Relaxed point defects in GeSi (F-43m)

Each is one defect in a periodic cell, named by the atoms that it adds and removes. Nearby atoms may have rearranged, and its site needn't be the most stable one. Unless it was free, the lattice is the bulk crystal's, which may come from another functional.

Cr in place of one Si atom (CrGe27Si26, charge -2, atomic moments summing to 3.1 μB), relaxed in r2SCAN:
54
Lattice="-8.3177 0 8.3177 0 8.3177 8.3177 -8.3177 8.3177 0" pbc="T T T"
Ge -5.541 2.766 2.774
Ge -8.319 5.544 2.778
Ge -11.061 8.308 2.767
Ge -5.57 8.316 2.75
Si -6.893 6.933 4.142
Si -9.672 9.733 4.131
Si -4.155 4.171 4.159
Ge -5.557 5.555 5.529
Ge -8.31 8.307 5.521
Ge -11.091 11.071 5.542
Ge -8.31 2.76 5.581
Ge -13.866 8.306 5.57
Si -6.903 4.18 6.93
Si -9.704 6.941 6.929
Si -4.144 6.934 6.914
Si -6.93 9.706 6.918
Si -9.706 12.483 6.928
Si -12.503 9.732 6.959
Ge -11.049 2.76 8.322
Ge -5.553 2.839 8.337
Ge -13.851 5.544 8.311
Ge -8.317 5.542 8.315
Ge -11.113 8.308 8.322
Ge -5.534 8.316 8.31
Ge -8.318 11.085 8.316
Ge -11.077 13.868 8.327
Ge -8.308 16.606 8.317
Si -9.698 4.178 9.729
Si -12.491 6.935 9.74
Si -6.928 6.937 9.703
Cr -15.267 9.741 9.68
Si -9.716 9.705 9.704
Si -4.141 9.705 9.705
Si -12.469 12.501 9.688
Si -6.928 12.48 9.702
Si -9.691 15.242 9.669
Ge -8.29 2.837 11.083
Ge -11.102 5.554 11.074
Ge -8.321 8.316 11.097
Ge -11.119 11.079 11.092
Ge -13.855 13.865 11.096
Si -9.716 6.934 12.487
Si -12.501 9.651 12.452
Si -6.927 9.704 12.491
Si -15.262 12.501 12.484
Si -9.696 12.452 12.478
Si -12.466 15.26 12.483
Ge -13.859 11.08 13.833
Ge -11.091 8.35 13.857
Ge -11.084 13.845 13.864
Ge -16.625 13.867 13.873
Si -9.679 9.65 15.268
Si -12.469 12.451 15.254
Si -15.28 15.238 15.256

Cr in place of one Si atom (CrGe27Si26, charge -1, atomic moments summing to 2.6 μB), relaxed in r2SCAN:
54
Lattice="-8.3177 0 8.3177 0 8.3177 8.3177 -8.3177 8.3177 0" pbc="T T T"
Ge -5.546 2.776 2.77
Ge -0.016 2.769 2.772
Ge -8.308 5.578 2.771
Si -4.157 4.17 4.157
Si -6.891 6.951 4.159
Si -9.703 9.696 4.161
Ge -2.77 2.772 5.544
Ge -5.552 5.549 5.541
Ge -8.309 8.305 5.544
Ge -2.771 8.316 5.546
Si -6.914 4.154 6.921
Si -9.694 6.923 6.938
Si -4.155 6.931 6.928
Si -12.471 9.696 6.928
Si -6.93 9.708 6.931
Si -9.7 12.486 6.932
Ge -5.54 2.772 8.295
Ge -8.313 5.517 8.318
Ge -13.863 5.578 8.323
Ge -11.087 8.305 8.323
Ge -5.545 8.312 8.318
Ge -8.312 11.094 8.32
Ge -11.082 13.871 8.327
Si -9.709 4.153 9.715
Si -6.93 6.92 9.703
Si -12.476 6.952 9.74
Cr -15.236 9.671 9.708
Si -9.701 9.708 9.703
Si -4.158 9.709 9.702
Si -12.473 12.465 9.69
Si -6.929 12.498 9.704
Si -9.695 15.277 9.681
Ge -11.092 5.549 11.079
Ge -13.805 8.345 11.15
Ge -8.315 8.312 11.088
Ge -11.088 11.087 11.095
Ge -13.864 13.836 11.087
Ge -11.092 16.627 11.088
Si -9.705 6.932 12.478
Si -12.444 9.69 12.505
Si -6.93 9.708 12.475
Si -15.262 12.464 12.477
Si -9.692 12.49 12.464
Si -12.481 15.238 12.47
Ge -13.854 11.085 13.86
Ge -8.321 11.09 13.861
Ge -16.624 13.869 13.865
Ge -11.088 13.856 13.863
Ge -13.862 16.626 13.859
Si -9.731 9.697 15.216
Si -12.487 12.489 15.258
Si -15.272 15.275 15.252
Ge -8.361 8.369 16.585
Ge -11.088 11.088 16.627

Cr in place of one Si atom (CrGe27Si26, charge +1, atomic moments summing to 3.9 μB), loosely relaxed in r2SCAN:
54
Lattice="-8.3177 0 8.3177 0 8.3177 8.3177 -8.3177 8.3177 0" pbc="T T T"
Ge -5.549 5.562 0.016
Ge -0.047 2.804 2.81
Ge -8.307 5.564 2.772
Ge -5.464 8.301 2.882
Si -4.159 4.154 4.145
Si -6.919 6.94 4.16
Si -9.7 9.662 4.16
Ge -2.754 2.793 5.533
Ge -5.54 5.561 5.527
Ge -8.312 8.308 5.563
Ge -2.772 8.314 5.554
Ge -5.54 11.078 5.569
Si -6.975 4.18 6.888
Si -9.716 6.929 6.932
Si -4.159 6.925 6.934
Si -12.466 9.671 6.915
Si -6.93 9.693 6.945
Si -9.683 12.469 6.942
Ge -5.444 2.931 8.161
Ge -8.333 5.548 8.32
Ge -2.751 5.563 8.313
Ge -11.086 8.318 8.337
Ge -5.552 8.302 8.329
Ge -8.308 11.084 8.335
Ge -2.79 11.084 8.313
Si -9.708 4.137 9.69
Si -12.479 6.939 9.722
Si -6.937 6.914 9.708
Cr -15.147 9.704 9.656
Si -9.7 9.703 9.713
Si -4.163 9.693 9.702
Si -12.464 12.475 9.734
Si -6.931 12.483 9.71
Si -9.681 15.273 9.706
Ge -11.093 5.549 11.085
Ge -8.322 8.307 11.093
Ge -2.785 8.309 11.088
Ge -11.082 11.078 11.107
Ge -5.548 11.086 11.084
Ge -13.872 13.859 11.101
Si -9.705 6.918 12.48
Si -12.45 9.694 12.513
Si -6.937 9.705 12.467
Si -15.235 12.449 12.486
Si -9.711 12.5 12.465
Si -12.478 15.24 12.478
Ge -5.558 8.315 13.845
Ge -8.34 11.088 13.833
Ge -16.63 13.869 13.869
Ge -11.103 13.858 13.873
Si -9.73 9.71 15.221
Si -12.49 12.48 15.263
Si -15.247 15.26 15.257
Ge -8.388 8.341 16.556

Mn in place of one Si atom (Ge27MnSi26, charge +3, atomic moments summing to 3.8 μB), relaxed in r2SCAN:
54
Lattice="-8.3177 0 8.3177 0 8.3177 8.3177 -8.3177 8.3177 0" pbc="T T T"
Ge -0.191 2.871 2.973
Si -4.176 4.167 4.135
Si -6.964 6.947 4.13
Si -9.759 9.618 4.217
Ge -2.769 2.838 5.543
Ge -5.533 5.596 5.511
Ge -8.316 8.293 5.58
Ge -5.541 11.066 5.557
Si -6.948 4.16 6.883
Si -9.702 6.876 6.936
Si -4.158 6.938 6.928
Si -12.413 9.617 6.873
Si -6.936 9.679 6.947
Si -9.682 12.485 6.952
Ge -5.339 2.886 8.102
Ge -13.855 5.539 8.316
Ge -8.302 5.525 8.325
Ge -2.75 5.589 8.306
Ge -11.057 8.29 8.323
Ge -5.547 8.311 8.325
Ge -8.314 11.092 8.325
Ge -2.774 11.066 8.313
Ge -16.597 8.348 8.352
Si -9.735 4.15 9.684
Si -12.505 6.945 9.682
Si -6.926 6.904 9.702
Si -9.692 9.676 9.702
Si -4.163 9.682 9.706
Mn -15.244 10.039 9.692
Si -12.438 12.467 9.729
Si -6.93 12.464 9.703
Si -9.675 15.262 9.733
Ge -11.108 5.589 11.1
Ge -8.306 8.306 11.081
Ge -2.802 8.293 11.089
Ge -13.904 8.353 11.055
Ge -11.08 11.063 11.097
Ge -5.547 11.092 11.08
Ge -13.873 13.842 11.084
Ge -8.319 13.854 11.092
Si -9.701 6.939 12.479
Si -12.489 9.674 12.469
Si -6.921 9.68 12.46
Si -9.698 12.441 12.472
Si -15.23 12.47 12.519
Si -12.475 15.197 12.472
Ge -5.543 8.293 13.829
Ge -8.314 11.067 13.847
Ge -8.325 5.593 13.891
Ge -11.087 8.326 13.863
Ge -11.09 13.834 13.863
Si -9.687 9.678 15.255
Si -12.479 12.439 15.258
Si -15.214 15.263 15.275

Mn in place of one Si atom (Ge27MnSi26, charge +1, atomic moments summing to 2.4 μB), loosely relaxed in r2SCAN:
54
Lattice="-8.3177 0 8.3177 0 8.3177 8.3177 -8.3177 8.3177 0" pbc="T T T"
Ge -0.056 2.823 2.843
Ge -5.561 8.315 2.757
Si -4.169 4.167 4.144
Si -6.964 6.936 4.15
Si -9.723 9.676 4.182
Ge -2.772 2.811 5.543
Ge -5.534 5.572 5.522
Ge -2.773 8.309 5.543
Ge -0.009 5.568 5.563
Ge -8.321 8.311 5.562
Ge -5.542 11.076 5.552
Si -6.94 4.177 6.9
Si -9.701 6.913 6.933
Si -4.161 6.939 6.931
Si -12.452 9.678 6.909
Si -6.931 9.701 6.936
Si -9.689 12.481 6.943
Ge -5.48 2.824 8.252
Ge -8.305 5.542 8.32
Ge -2.756 5.566 8.304
Ge -11.073 8.311 8.311
Ge -5.545 8.315 8.32
Ge -8.312 11.084 8.322
Ge -2.769 11.074 8.319
Ge -5.535 13.836 8.311
Ge -8.307 16.616 8.321
Si -9.721 4.174 9.688
Si -12.483 6.935 9.669
Si -6.928 6.931 9.705
Si -9.698 9.701 9.702
Si -4.159 9.703 9.704
Mn -15.26 9.816 9.691
Si -12.451 12.491 9.724
Si -6.929 12.472 9.704
Si -9.697 15.247 9.739
Ge -5.546 5.546 11.09
Ge -11.104 5.569 11.098
Ge -8.314 8.314 11.087
Ge -2.786 8.313 11.094
Ge -11.084 11.074 11.091
Ge -5.545 11.084 11.086
Ge -8.321 13.837 11.097
Si -9.7 6.939 12.475
Si -12.478 9.699 12.475
Si -6.925 9.7 12.47
Si -15.228 12.493 12.506
Si -9.707 12.459 12.485
Si -12.47 15.233 12.478
Ge -5.536 8.312 13.846
Ge -8.31 11.074 13.857
Ge -11.085 13.849 13.863
Si -9.699 9.697 15.247
Si -12.462 12.46 15.244
Si -15.209 15.246 15.253

Mn in place of one Si atom (Ge27MnSi26, charge -1, atomic moments summing to 3.6 μB), relaxed in r2SCAN:
54
Lattice="-8.3177 0 8.3177 0 8.3177 8.3177 -8.3177 8.3177 0" pbc="T T T"
Ge -8.294 8.31 0.015
Si -6.903 6.927 4.143
Si -9.678 9.703 4.137
Si -4.158 4.161 4.155
Ge -5.549 5.553 5.528
Ge -8.303 8.305 5.529
Ge -11.09 11.083 5.542
Ge -8.317 2.754 5.565
Ge -8.314 13.869 5.558
Si -6.924 4.182 6.914
Si -9.705 6.94 6.927
Si -4.148 6.929 6.919
Si -6.929 9.703 6.925
Si -9.702 12.475 6.931
Si -12.497 9.702 6.952
Ge -11.066 2.755 8.314
Ge -5.531 2.859 8.308
Ge -8.318 5.551 8.314
Ge -11.105 8.305 8.328
Ge -5.536 8.312 8.311
Ge -8.315 11.084 8.318
Ge -11.075 13.869 8.32
Si -9.715 4.181 9.708
Si -12.492 6.93 9.73
Si -6.928 6.936 9.704
Si -9.709 9.703 9.702
Si -4.149 9.703 9.703
Mn -15.256 9.774 9.695
Si -12.459 12.5 9.705
Si -6.928 12.48 9.702
Si -9.69 15.242 9.678
Ge -8.32 2.861 11.106
Ge -11.105 5.554 11.082
Ge -13.888 8.322 11.068
Ge -8.321 8.314 11.094
Ge -11.105 11.074 11.095
Ge -5.544 11.083 11.088
Ge -13.852 13.873 11.098
Ge -8.32 13.857 11.094
Ge -11.07 16.624 11.077
Si -9.712 6.929 12.483
Si -12.489 9.656 12.462
Si -6.928 9.703 12.483
Si -15.245 12.503 12.496
Si -9.7 12.457 12.479
Si -12.465 15.261 12.484
Ge -13.855 11.075 13.847
Ge -11.09 8.335 13.859
Ge -11.084 13.85 13.862
Ge -13.873 16.622 13.878
Si -12.468 12.458 15.248
Si -9.688 9.653 15.261
Si -15.273 15.24 15.258
Ge -13.853 13.858 16.628

Mn in place of one Si atom (Ge27MnSi26, charge -3, atomic moments summing to 2.8 μB), loosely relaxed in r2SCAN:
54
Lattice="-8.3177 0 8.3177 0 8.3177 8.3177 -8.3177 8.3177 0" pbc="T T T"
Ge -11.054 8.321 2.749
Ge -2.767 5.523 2.768
Ge -5.53 8.285 2.803
Si -9.642 9.738 4.098
Si -4.148 4.152 4.165
Si -6.894 6.91 4.16
Ge -5.548 5.522 5.545
Ge -11.089 5.553 5.543
Ge -8.302 8.315 5.516
Ge -11.092 11.036 5.543
Ge -8.313 13.839 5.549
Ge -8.325 2.769 5.569
Ge -13.875 8.315 5.567
Si -6.929 4.182 6.941
Si -4.149 6.927 6.917
Si -9.714 6.978 6.922
Si -6.921 9.714 6.912
Si -9.714 12.465 6.919
Si -12.538 9.732 6.985
Ge -11.051 2.769 8.315
Ge -13.852 5.545 8.315
Ge -8.329 5.578 8.301
Ge -11.12 8.32 8.335
Ge -5.529 8.319 8.306
Ge -8.32 11.076 8.315
Ge -11.093 13.839 8.322
Ge -5.654 2.816 8.398
Si -9.675 4.182 9.71
Si -12.475 6.919 9.748
Si -6.931 6.958 9.701
Mn -15.25 9.646 9.723
Si -9.716 9.718 9.71
Si -4.141 9.722 9.693
Si -12.505 12.495 9.696
Si -6.932 12.481 9.7
Si -9.698 15.238 9.652
Ge -8.213 2.846 11.022
Ge -5.526 5.582 11.102
Ge -8.331 8.317 11.101
Ge -11.12 11.09 11.095
Ge -5.541 11.08 11.089
Ge -8.323 13.864 11.088
Si -9.71 6.926 12.488
Si -12.485 9.665 12.472
Si -6.941 9.714 12.49
Si -15.24 12.511 12.471
Si -9.702 12.475 12.473
Si -12.458 15.298 12.478
Ge -13.847 11.089 13.838
Ge -11.087 8.337 13.865
Si -15.281 15.229 15.243
Si -9.683 9.662 15.254
Si -12.466 12.474 15.251
Ge -16.623 16.615 16.612

Mn in place of one Si atom (Ge27MnSi26, charge -2, atomic moments summing to 4.2 μB), loosely relaxed in r2SCAN:
54
Lattice="-8.3177 0 8.3177 0 8.3177 8.3177 -8.3177 8.3177 0" pbc="T T T"
Ge -8.282 8.316 0.034
Ge -5.541 2.773 2.775
Ge -0.04 2.794 2.818
Ge -8.324 5.546 2.783
Ge -11.076 8.303 2.781
Si -6.903 6.952 4.137
Si -4.157 4.182 4.157
Si -9.715 9.73 4.173
Ge -2.772 2.774 5.543
Ge -5.564 5.567 5.524
Ge -8.322 8.303 5.531
Ge -8.303 2.757 5.575
Ge -13.85 8.304 5.559
Si -6.883 4.165 6.927
Si -9.69 6.911 6.938
Si -4.148 6.936 6.919
Si -12.458 9.73 6.918
Si -6.936 9.702 6.923
Si -9.702 12.496 6.929
Ge -11.06 2.757 8.327
Ge -5.493 2.794 8.279
Ge -13.849 5.546 8.308
Ge -8.305 5.508 8.328
Ge -11.096 8.302 8.307
Ge -5.541 8.313 8.316
Ge -8.318 11.092 8.315
Ge -11.071 13.882 8.333
Si -9.709 4.166 9.747
Si -6.926 6.924 9.705
Si -12.493 6.952 9.726
Si -9.708 9.701 9.696
Si -4.148 9.701 9.712
Mn -15.266 9.831 9.684
Si -12.462 12.486 9.665
Si -6.928 12.489 9.704
Si -9.688 15.261 9.682
Ge -13.91 8.34 11.037
Ge -11.107 5.569 11.069
Ge -8.316 8.314 11.091
Ge -11.11 11.077 11.084
Ge -13.865 13.829 11.086
Si -12.501 9.658 12.449
Si -9.712 6.937 12.485
Si -6.92 9.7 12.486
Si -9.696 12.446 12.479
Si -15.287 12.484 12.485
Si -12.478 15.231 12.474
Ge -13.868 11.076 13.837
Ge -11.092 8.347 13.858
Ge -11.085 13.835 13.865
Ge -16.616 13.882 13.878
Si -9.68 9.654 15.27
Si -12.473 12.446 15.252
Si -15.269 15.261 15.262

Mn in place of one Si atom (Ge27MnSi26, atomic moments summing to 3 μB), relaxed in r2SCAN:
54
Lattice="-8.3177 0 8.3177 0 8.3177 8.3177 -8.3177 8.3177 0" pbc="T T T"
Ge -0.057 2.805 2.82
Ge -8.306 5.566 2.775
Si -4.16 4.165 4.153
Si -6.905 6.952 4.153
Si -9.716 9.668 4.175
Ge -2.768 2.79 5.545
Ge -5.543 5.556 5.533
Ge -2.774 8.304 5.541
Ge -8.306 8.302 5.556
Ge -5.531 11.075 5.553
Si -6.931 4.158 6.907
Si -9.694 6.915 6.937
Si -4.158 6.928 6.932
Si -12.456 9.669 6.915
Si -6.929 9.705 6.938
Si -9.692 12.48 6.941
Ge -5.497 2.805 8.256
Ge -8.31 5.524 8.32
Ge -13.859 5.566 8.325
Ge -2.759 5.557 8.318
Ge -11.075 8.304 8.325
Ge -5.545 8.309 8.32
Ge -8.306 11.092 8.326
Ge -2.78 11.08 8.306
Si -9.722 4.157 9.697
Si -6.929 6.92 9.704
Si -12.482 6.955 9.722
Si -9.694 9.705 9.704
Si -4.162 9.705 9.703
Mn -15.256 9.76 9.694
Si -12.458 12.466 9.715
Si -6.926 12.494 9.707
Si -9.691 15.27 9.702
Ge -11.1 5.558 11.087
Ge -8.313 8.309 11.088
Ge -2.786 8.306 11.087
Ge -13.846 8.366 11.109
Ge -11.078 11.075 11.103
Ge -5.545 11.092 11.087
Ge -13.864 13.843 11.087
Si -9.701 6.928 12.475
Si -12.456 9.682 12.495
Si -6.928 9.704 12.469
Si -15.239 12.468 12.494
Si -9.694 12.485 12.47
Si -12.477 15.228 12.473
Ge -5.544 8.306 13.847
Ge -8.315 5.556 13.872
Ge -8.323 11.08 13.852
Ge -11.085 13.852 13.865
Si -9.731 9.693 15.218
Si -12.482 12.485 15.255
Si -15.25 15.268 15.255
Ge -8.348 8.363 16.595
